Relaxed point defects in LaNi2ZnAl4 (Immm)

Each is one defect in a periodic cell, named by the atoms that it adds and removes. Nearby atoms may have rearranged, and its site needn't be the most stable one. Unless it was free, the lattice is the bulk crystal's, which may come from another functional.

One interstitial I atom (Al32ILa8Ni16Zn8), relaxed in r2SCAN with the lattice free:
65
Lattice="8.0785 7.004 -0.0082 0.0002 -6.9926 -9.8595 -16.1584 13.9866 19.7186" pbc="T T T"
Ni 5.958 0.038 -7.275
La -2.091 -3.49 -4.995
Zn 1.89 0.017 -4.982
Al -0.101 -1.314 -3.38
Al -0.083 1.33 -3.374
Al 3.882 1.334 -3.419
Ni 1.93 -0.011 -2.684
Ni -2.114 0.052 -2.66
Ni -0.101 3.521 -2.359
Ni 3.861 3.529 -2.329
Al 5.876 4.879 -1.836
Al 1.888 2.023 -1.568
Al -2.115 2.19 -1.629
I 1.861 4.943 -1.5
Zn -0.298 3.264 -0.003
La -4.106 0.058 0.054
Al -2.085 4.84 1.539
Al -2.127 2.179 1.61
Al -6.049 2.186 1.825
Al 1.891 4.808 1.779
Ni -0.093 3.521 2.291
Ni -4.06 3.513 2.35
Ni -2.104 6.995 2.567
Ni 1.929 6.995 2.572
Al -4.06 5.712 3.333
Al -0.12 5.709 3.319
Al -0.076 8.349 3.336
Al 3.984 8.331 3.378
Zn -6.185 6.976 4.838
La -6.164 3.536 4.943
Zn -2.03 7.039 4.88
La -2.106 10.501 4.937
Al -8.293 5.723 6.317
Al -4.049 5.733 6.269
Al -4.088 8.337 6.435
Al -8.157 8.346 6.498
Ni -6.131 7.019 7.121
Ni -10.19 7.007 7.214
Ni -4.051 10.518 7.448
Ni -8.18 10.518 7.619
Al -10.275 9.193 7.983
Al -6.047 9.173 7.998
Al -6.054 11.826 7.963
Al -2.1 11.856 8.245
Zn -9.248 10.501 9.837
Zn -6.934 10.519 9.835
Zn -4.132 10.493 9.829
La -8.183 13.816 9.833
La -4.126 13.973 9.832
La -8.211 7.279 9.9
Al -11.972 10.379 9.87
Al -14.269 9.182 11.359
Al -10.252 9.181 11.707
Al -10.271 11.838 11.664
Al -6.056 11.841 11.699
Ni -12.286 10.515 12.145
Ni -8.153 10.502 12.051
Ni -6.154 14.052 12.401
Al -8.167 15.326 13.142
Al -12.24 12.701 13.243
Al -8.18 12.684 13.169
Al -4.196 15.328 13.19
La -14.25 10.528 14.745
Zn -10.213 14.044 14.751
Al -12.156 12.692 16.293
